Relaxed crystal structures

Mn5Ge (Cmmm), no spin, relaxed in r2SCAN:
{"group": "Cmmm", "cell": {"a": 3.606, "b": 10.026, "c": 3.646}, "sites": [["Mn", "2a", 0, 0, 0], ["Mn", "4i", 0, 0.3284, 0], ["Mn", "4j", 0, 0.1763, 0.5], ["Ge", "2c", 0.5, 0, 0.5]]}
